Relaxed structures: P42/nmc ZrO2(101) on P63mc InN(0001)A

2 cells of ZrO2(101) on 4 of InN(0001)A, with [1-1-1] along [11-20]; the film is strained by −1.5% and −3.0% in the plane and +4.0% along its normal. The learned potential PET-MAD placed the film on the substrate, for up to three pairs of terminations. DFT then relaxed up to 6 Å on each side of the interface, with the rest of the substrate held and the rest of the film rigid, and the same atoms of each slab alone.

The interface (32 In, 32 N, 56 O and 28 Zr atoms), relaxed in r2SCAN+rVV10:
148
Lattice="7.0808 0 0 -3.5404 6.1322 0 0 0 57.6" pbc="T T F"
N 3.545 2.076 7.243
N -1.799 5.09 7.247
N 1.802 5.083 7.25
In 3.544 4.084 7.826
In 1.969 0.907 7.863
In 5.117 0.903 7.861
In -0.001 4.304 7.862
N 1.759 1.03 10.019
N 5.324 1.029 10.017
N 0 4.071 10.019
N 3.54 4.085 10.046
In 0 2.042 10.716
In 3.541 2.064 10.699
In -1.789 5.098 10.698
In 1.789 5.098 10.697
N 0 2.044 12.865
N 3.54 2.044 12.865
N -1.77 5.11 12.865
N 1.77 5.11 12.865
In 1.77 1.022 13.559
In 5.311 1.022 13.559
In 0 4.088 13.559
In 3.54 4.088 13.559
N 1.77 1.022 15.727
N 5.311 1.022 15.727
N 0 4.088 15.727
N 3.54 4.088 15.727
In 0 2.044 16.421
In 3.54 2.044 16.421
In -1.77 5.11 16.421
In 1.77 5.11 16.421
N 0 2.044 18.588
N 3.54 2.044 18.588
N -1.77 5.11 18.588
N 1.77 5.11 18.588
In 1.77 1.022 19.283
In 5.311 1.022 19.283
In 0 4.088 19.283
In 3.54 4.088 19.283
N 1.77 1.022 21.45
N 5.311 1.022 21.45
N 0 4.088 21.45
N 3.54 4.088 21.45
In 0 2.044 22.144
In 3.54 2.044 22.144
In -1.77 5.11 22.144
In 1.77 5.11 22.144
N -0.012 2.036 24.32
N 3.562 2.028 24.314
N -1.776 5.105 24.267
N 1.769 5.135 24.314
In 1.777 1.006 24.964
In -0.009 4.099 24.964
In 3.541 4.087 24.962
In 5.315 1.023 25.118
N 1.784 0.946 27.106
N -0.055 4.133 27.106
N 3.571 4.103 27.098
N 5.326 1.028 27.336
In -1.797 5.091 27.755
In 0.1 2.098 27.871
In 3.455 2.093 27.924
In 1.773 5.006 27.924
N 1.733 3.04 28.977
O -1.947 5.002 30.138
O 3.926 1.923 30.169
O 1.863 5.498 30.167
O -0.264 1.886 30.37
Zr 1.726 3.034 30.876
Zr 3.639 0.051 31.235
Zr -1.76 3.073 31.189
Zr -3.525 6.129 31.189
O 1.886 1.073 31.681
O 0.109 4.154 31.682
O 3.382 3.992 31.936
O 5.208 0.956 32.171
O 0.176 0.021 33.286
O -1.659 3.2 33.285
O -0.215 6.001 33.496
O 1.581 2.95 33.633
Zr 3.467 4.038 34.055
Zr 5.249 0.979 34.207
Zr 1.739 1.001 34.261
Zr -0.028 4.062 34.261
O 3.653 2.088 34.811
O 1.872 5.173 34.811
O -0.237 1.903 35.109
O -2.015 4.964 35.122
O 1.847 1.065 36.343
O 0.077 4.131 36.343
O 5.018 0.842 36.66
O 3.248 3.908 36.66
Zr -0.146 1.952 37.187
Zr -1.916 5.019 37.187
Zr 3.443 1.977 37.346
Zr 1.673 5.043 37.346
O 0.047 0.022 37.873
O -1.723 3.088 37.873
O 1.446 2.869 38.192
O -0.324 5.935 38.192
O 3.565 2.057 39.418
O 1.795 5.123 39.418
O -0.345 1.833 39.736
O -2.115 4.899 39.736
Zr 1.571 2.944 40.263
Zr -0.199 6.01 40.263
Zr 5.161 2.969 40.422
Zr 3.391 6.035 40.422
O 1.764 1.014 40.949
O -0.006 4.08 40.949
O 4.934 0.795 41.267
O 3.163 3.861 41.267
O 5.282 3.048 42.494
O 3.512 6.114 42.494
O 1.372 2.825 42.812
O -0.398 5.891 42.812
Zr 5.059 0.87 43.339
Zr 3.289 3.936 43.339
Zr 1.568 0.894 43.497
Zr -0.202 3.961 43.497
O 3.482 2.005 44.024
O 1.712 5.071 44.024
O -0.43 1.786 44.343
O -2.2 4.852 44.343
O 1.654 0.946 45.566
O -0.116 4.012 45.566
O 4.86 0.754 45.851
O 3.09 3.82 45.851
Zr -0.305 1.858 46.439
Zr -2.075 4.924 46.439
Zr 3.254 1.87 46.509
Zr 1.484 4.936 46.509
O 5.16 2.969 47.124
O 3.39 6.035 47.124
O 1.302 2.786 47.371
O -0.469 5.852 47.371
O 3.343 1.921 48.573
O 1.573 4.987 48.573
O -0.498 1.746 48.789
O -2.268 4.812 48.789
Zr 4.964 2.856 49.446
Zr 3.194 5.922 49.446
Zr 1.454 2.872 49.478
Zr -0.316 5.939 49.478
O 1.523 0.869 50.189
O -0.247 3.935 50.189
O 4.845 0.743 50.37
O 3.075 3.809 50.37

The strained slab of P42/nmc ZrO2(101) alone (56 O and 28 Zr atoms), relaxed in r2SCAN+rVV10:
84
Lattice="7.0808 0 0 -3.5404 6.1322 0 0 0 33.6" pbc="T T F"
O 3.655 2.094 6.775
O 1.885 5.163 6.777
O -0.103 1.973 6.948
O -1.875 5.041 6.948
Zr 5.27 3.034 7.662
Zr 1.753 3.052 7.691
Zr -0.015 6.12 7.69
Zr 3.5 6.099 7.66
O 1.903 1.09 8.345
O 0.132 4.155 8.342
O 5.162 0.925 8.556
O 3.392 3.988 8.554
O 0.108 0.051 9.77
O -1.662 3.118 9.771
O 1.571 2.943 10.007
O -0.198 6.008 10.008
Zr 5.242 0.971 10.625
Zr 3.471 4.037 10.624
Zr 1.722 0.985 10.701
Zr -0.048 4.052 10.702
O 3.631 2.085 11.288
O 1.861 5.151 11.289
O -0.233 1.901 11.571
O -2.004 4.968 11.571
O 1.845 1.062 12.802
O 0.075 4.128 12.802
O 5.016 0.839 13.119
O 3.245 3.905 13.119
Zr -0.149 1.949 13.646
Zr -1.919 5.015 13.646
Zr 3.441 1.974 13.805
Zr 1.671 5.04 13.805
O 0.044 0.019 14.332
O -1.726 3.085 14.332
O 1.444 2.866 14.65
O -0.327 5.932 14.65
O 3.562 2.053 15.877
O 1.792 5.119 15.877
O -0.348 1.83 16.195
O -2.118 4.896 16.195
Zr 1.569 2.941 16.722
Zr -0.201 6.007 16.722
Zr 5.158 2.966 16.88
Zr 3.388 6.032 16.88
O 1.762 1.01 17.408
O -0.009 4.076 17.408
O 4.931 0.791 17.726
O 3.161 3.857 17.726
O 5.28 3.045 18.953
O 3.51 6.111 18.953
O 1.37 2.822 19.27
O -0.4 5.888 19.27
Zr 5.056 0.866 19.797
Zr 3.286 3.932 19.797
Zr 1.565 0.891 19.956
Zr -0.205 3.957 19.956
O 3.479 2.002 20.483
O 1.709 5.068 20.483
O -0.432 1.783 20.801
O -2.203 4.849 20.801
O 1.651 0.942 22.025
O -0.119 4.008 22.025
O 4.858 0.75 22.31
O 3.088 3.817 22.31
Zr -0.307 1.855 22.898
Zr -2.077 4.921 22.898
Zr 3.252 1.867 22.968
Zr 1.481 4.933 22.968
O 5.157 2.965 23.582
O 3.387 6.032 23.582
O 1.299 2.783 23.83
O -0.471 5.849 23.83
O 3.34 1.918 25.032
O 1.57 4.984 25.032
O -0.501 1.743 25.248
O -2.271 4.809 25.248
Zr 1.452 2.869 25.937
Zr 4.962 2.852 25.905
Zr -0.318 5.935 25.937
Zr 3.192 5.918 25.905
O 1.521 0.865 26.648
O -0.249 3.932 26.648
O 4.842 0.74 26.829
O 3.072 3.806 26.829

The interface (32 In, 32 N, 56 O and 28 Zr atoms), relaxed in r2SCAN+rVV10:
148
Lattice="7.0808 0 0 -3.5404 6.1322 0 0 0 60.48" pbc="T T F"
In 5.3 1.017 7.689
N 5.31 1.019 9.881
N 1.77 1.018 10.095
N -0.001 4.084 10.09
N 3.542 4.084 10.095
In -1.77 5.106 10.503
In 0.01 2.048 10.557
In 3.529 2.047 10.561
In 1.77 5.094 10.559
N -1.771 5.11 12.744
N -0.009 2.038 12.758
N 3.55 2.038 12.761
N 1.77 5.12 12.76
In 1.77 1.017 13.378
In 5.311 1.021 13.409
In -0.004 4.089 13.378
In 3.545 4.089 13.378
N 1.77 1.022 15.566
N 5.311 1.022 15.566
N 0 4.088 15.566
N 3.54 4.088 15.566
In 0 2.044 16.261
In 3.54 2.044 16.261
In -1.77 5.11 16.261
In 1.77 5.11 16.261
N 0 2.044 18.428
N 3.54 2.044 18.428
N -1.77 5.11 18.428
N 1.77 5.11 18.428
In 1.77 1.022 19.122
In 5.311 1.022 19.122
In 0 4.088 19.122
In 3.54 4.088 19.122
N 1.77 1.022 21.289
N 5.311 1.022 21.289
N 0 4.088 21.289
N 3.54 4.088 21.289
In 0 2.044 21.984
In 3.54 2.044 21.984
In -1.77 5.11 21.984
In 1.77 5.11 21.984
N 0 2.044 24.151
N 3.54 2.044 24.151
N -1.77 5.11 24.151
N 1.77 5.11 24.151
In 1.77 1.022 24.845
In 5.311 1.022 24.845
In 0 4.088 24.845
In 3.54 4.088 24.845
N 1.777 1.02 27.045
N 5.308 1.022 27.01
N 0 4.096 27.045
N 3.542 4.09 26.994
In -0.009 2.039 27.542
In -1.793 5.098 27.72
In 3.568 2.06 27.769
In 1.797 5.127 27.768
N 3.512 2.073 29.855
N -1.792 5.101 29.899
N 1.778 5.077 29.855
In 1.839 1.03 30.482
In 3.499 4.068 30.457
In 0.039 4.15 30.482
N 0.098 2.105 31.026
O 2.096 0.897 32.627
O 0.052 4.44 32.627
O 3.409 4.017 32.7
O 5.102 0.905 32.831
Zr -0.07 2.008 33.037
Zr 3.574 2.031 33.623
Zr 1.772 5.152 33.622
Zr -1.738 5.134 33.702
O 0.103 0.126 34.082
O -1.614 3.099 34.08
O 1.544 2.94 34.317
O -0.113 6.073 34.58
O 3.634 2.198 35.688
O 1.945 5.123 35.688
O -2.023 4.968 35.883
O -0.207 1.929 36.114
Zr 1.66 3.006 36.416
Zr -0.08 6.089 36.618
Zr 5.267 3.038 36.69
Zr 3.491 6.115 36.689
O 1.868 1.054 37.211
O 0.075 4.162 37.212
O 5.044 0.875 37.523
O 3.266 3.938 37.539
O 0.052 0.04 38.762
O -1.718 3.106 38.762
O 1.453 2.883 39.08
O -0.318 5.949 39.08
Zr 5.139 0.928 39.607
Zr 3.369 3.994 39.607
Zr 1.648 0.953 39.766
Zr -0.122 4.019 39.766
O 3.562 2.063 40.293
O 1.792 5.129 40.293
O -0.35 1.844 40.611
O -2.12 4.91 40.611
O 1.769 1.032 41.838
O -0.001 4.098 41.838
O 4.94 0.808 42.155
O 3.17 3.875 42.155
Zr -0.224 1.919 42.682
Zr -1.994 4.985 42.682
Zr 3.365 1.944 42.841
Zr 1.595 5.01 42.841
O 5.279 3.055 43.368
O 3.509 6.121 43.368
O 1.368 2.836 43.687
O -0.402 5.902 43.687
O 3.487 2.023 44.913
O 1.717 5.089 44.913
O -0.423 1.8 45.231
O -2.193 4.866 45.231
Zr 1.493 2.911 45.758
Zr -0.277 5.977 45.758
Zr 5.083 2.936 45.917
Zr 3.313 6.002 45.917
O 1.686 0.98 46.444
O -0.084 4.046 46.444
O 4.856 0.761 46.762
O 3.085 3.827 46.762
O 5.169 2.987 47.986
O 3.399 6.053 47.986
O 1.295 2.795 48.271
O -0.475 5.861 48.271
Zr 1.459 0.846 48.928
Zr 4.981 0.833 48.859
Zr -0.312 3.912 48.928
Zr 3.21 3.899 48.859
O 3.364 1.944 49.543
O 1.594 5.01 49.543
O -0.494 1.761 49.791
O -2.264 4.827 49.791
O 1.548 0.896 50.993
O -0.223 3.962 50.993
O 4.787 0.722 51.209
O 3.017 3.788 51.209
Zr -0.341 1.847 51.898
Zr 3.169 1.831 51.865
Zr -2.111 4.914 51.898
Zr 1.399 4.897 51.865
O 5.038 2.91 52.609
O 3.268 5.976 52.609
O 1.279 2.784 52.79
O -0.491 5.85 52.79
